Relaxed surfaces of Ta2O5 (C2/m)

Miller indices refer to the conventional cell with roughly a = 24.1 Å, b = 3.8 Å, c = 10.4 Å, beta = 97.0°. A slab's termination, or an adsorbate's site, needn't be the most stable one. Unless it was free, the lattice is the bulk crystal's, which may come from another functional.

A (100) slab (20 O and 8 Ta atoms), relaxed in RPBE:
28
Lattice="3.85 0 0 0 10.6158 0 0 0 27.4337" pbc="T T F"
O 0 10.533 7.428
Ta 0 0.347 9.099
O 1.925 0.525 9.515
O 0 2.451 9.684
O 0 9.353 10.437
Ta 0 2.775 11.45
O 0 4.811 11.535
O 0 0.938 12.106
O 1.925 2.891 12.126
Ta 0 9.62 12.239
O 0 7.54 12.599
O 1.925 9.574 12.813
Ta 0 5.808 13.111
O 1.925 5.439 13.57
O 0 3.378 13.864
Ta 1.925 3.01 14.322
O 0 9.859 14.62
O 1.925 1.277 14.834
Ta 1.925 9.813 15.195
O 0 5.926 15.308
O 1.925 7.879 15.328
O 1.925 4.007 15.899
Ta 1.925 6.042 15.984
O 1.925 10.081 16.997
O 1.925 6.367 17.749
O 0 8.292 17.918
Ta 1.925 8.471 18.335
O 1.925 8.901 20.005

A (100) slab with H2O added as an adsorbate (2 H, 41 O and 16 Ta atoms), relaxed in RPBE with the first 46 atoms held:
59
Lattice="7.7 0 0 0 10.6158 0 0 0 27.4337" pbc="T T F"
O 0 10.533 6.178
O 3.85 10.533 6.178
Ta 0 0.347 7.849
Ta 3.85 0.347 7.849
O 1.925 0.525 8.265
O 5.775 0.525 8.265
O 0 2.451 8.434
O 3.85 2.451 8.434
O 0 9.353 9.187
O 3.85 9.353 9.187
Ta 0 2.775 10.2
Ta 3.85 2.775 10.2
O 0 4.811 10.285
O 3.85 4.811 10.285
O 0 0.938 10.856
O 3.85 0.938 10.856
O 1.925 2.891 10.876
O 5.775 2.891 10.876
Ta 0 9.62 10.989
Ta 3.85 9.62 10.989
O 0 7.54 11.349
O 3.85 7.54 11.349
O 1.925 9.574 11.563
O 5.775 9.574 11.563
Ta 0 5.808 11.861
Ta 3.85 5.808 11.861
O 1.925 5.439 12.32
O 5.775 5.439 12.32
O 0 3.378 12.614
O 3.85 3.378 12.614
Ta 1.925 3.01 13.072
Ta 5.775 3.01 13.072
O 0 9.859 13.37
O 3.85 9.859 13.37
O 1.925 1.277 13.584
O 5.775 1.277 13.584
Ta 1.925 9.813 13.945
Ta 5.775 9.813 13.945
O 0 5.926 14.058
O 3.85 5.926 14.058
O 1.925 7.879 14.078
O 5.775 7.879 14.078
O 1.925 4.007 14.649
O 5.775 4.007 14.649
Ta 1.925 6.042 14.734
Ta 5.775 6.042 14.734
O 5.747 9.994 15.745
O 1.963 10.136 15.73
O 1.922 6.274 16.478
O 5.775 6.476 16.513
O 0.034 8.629 17.046
O 3.817 8.612 17.224
Ta 5.792 8.373 17.324
Ta 1.919 9.09 17.485
H 1.702 6.61 18.447
O 1.855 10.373 18.644
O 1.722 7.427 18.994
O 5.915 8.212 19.051
H 0.866 7.474 19.463

A (100) slab with H2O added as an adsorbate (2 H, 41 O and 16 Ta atoms), relaxed in RPBE with the first 46 atoms held:
59
Lattice="7.7 0 0 0 10.6158 0 0 0 27.4337" pbc="T T F"
O 0 10.533 6.178
O 3.85 10.533 6.178
Ta 0 0.347 7.849
Ta 3.85 0.347 7.849
O 1.925 0.525 8.265
O 5.775 0.525 8.265
O 0 2.451 8.434
O 3.85 2.451 8.434
O 0 9.353 9.187
O 3.85 9.353 9.187
Ta 0 2.775 10.2
Ta 3.85 2.775 10.2
O 0 4.811 10.285
O 3.85 4.811 10.285
O 0 0.938 10.856
O 3.85 0.938 10.856
O 1.925 2.891 10.876
O 5.775 2.891 10.876
Ta 0 9.62 10.989
Ta 3.85 9.62 10.989
O 0 7.54 11.349
O 3.85 7.54 11.349
O 1.925 9.574 11.563
O 5.775 9.574 11.563
Ta 0 5.808 11.861
Ta 3.85 5.808 11.861
O 1.925 5.439 12.32
O 5.775 5.439 12.32
O 0 3.378 12.614
O 3.85 3.378 12.614
Ta 1.925 3.01 13.072
Ta 5.775 3.01 13.072
O 0 9.859 13.37
O 3.85 9.859 13.37
O 1.925 1.277 13.584
O 5.775 1.277 13.584
Ta 1.925 9.813 13.945
Ta 5.775 9.813 13.945
O 0 5.926 14.058
O 3.85 5.926 14.058
O 1.925 7.879 14.078
O 5.775 7.879 14.078
O 1.925 4.007 14.649
O 5.775 4.007 14.649
Ta 1.925 6.042 14.734
Ta 5.775 6.042 14.734
O 1.93 10.077 15.748
O 5.77 10.076 15.748
O 1.927 6.375 16.498
O 5.773 6.375 16.498
O 0 8.289 16.68
O 3.85 8.292 16.67
Ta 1.926 8.478 17.082
Ta 5.774 8.477 17.082
O 1.938 8.928 18.752
O 5.762 8.923 18.753
O 0.006 0.943 18.907
H 0.757 0.422 19.239
H 6.943 0.446 19.248

A (100) slab (40 O and 16 Ta atoms), relaxed in RPBE with the first 46 atoms held:
56
Lattice="7.7 0 0 0 10.6158 0 0 0 27.4337" pbc="T T F"
O 0 10.533 6.178
O 3.85 10.533 6.178
Ta 0 0.347 7.849
Ta 3.85 0.347 7.849
O 1.925 0.525 8.265
O 5.775 0.525 8.265
O 0 2.451 8.434
O 3.85 2.451 8.434
O 0 9.353 9.187
O 3.85 9.353 9.187
Ta 0 2.775 10.2
Ta 3.85 2.775 10.2
O 0 4.811 10.285
O 3.85 4.811 10.285
O 0 0.938 10.856
O 3.85 0.938 10.856
O 1.925 2.891 10.876
O 5.775 2.891 10.876
Ta 0 9.62 10.989
Ta 3.85 9.62 10.989
O 0 7.54 11.349
O 3.85 7.54 11.349
O 1.925 9.574 11.563
O 5.775 9.574 11.563
Ta 0 5.808 11.861
Ta 3.85 5.808 11.861
O 1.925 5.439 12.32
O 5.775 5.439 12.32
O 0 3.378 12.614
O 3.85 3.378 12.614
Ta 1.925 3.01 13.072
Ta 5.775 3.01 13.072
O 0 9.859 13.37
O 3.85 9.859 13.37
O 1.925 1.277 13.584
O 5.775 1.277 13.584
Ta 1.925 9.813 13.945
Ta 5.775 9.813 13.945
O 0 5.926 14.058
O 3.85 5.926 14.058
O 1.925 7.879 14.078
O 5.775 7.879 14.078
O 1.925 4.007 14.649
O 5.775 4.007 14.649
Ta 1.925 6.042 14.734
Ta 5.775 6.042 14.734
O 1.925 10.08 15.747
O 5.775 10.082 15.747
O 1.924 6.364 16.5
O 5.776 6.365 16.5
O 0 8.291 16.665
O 3.85 8.289 16.664
Ta 1.925 8.467 17.083
Ta 5.775 8.471 17.082
O 1.925 8.892 18.754
O 5.775 8.908 18.751
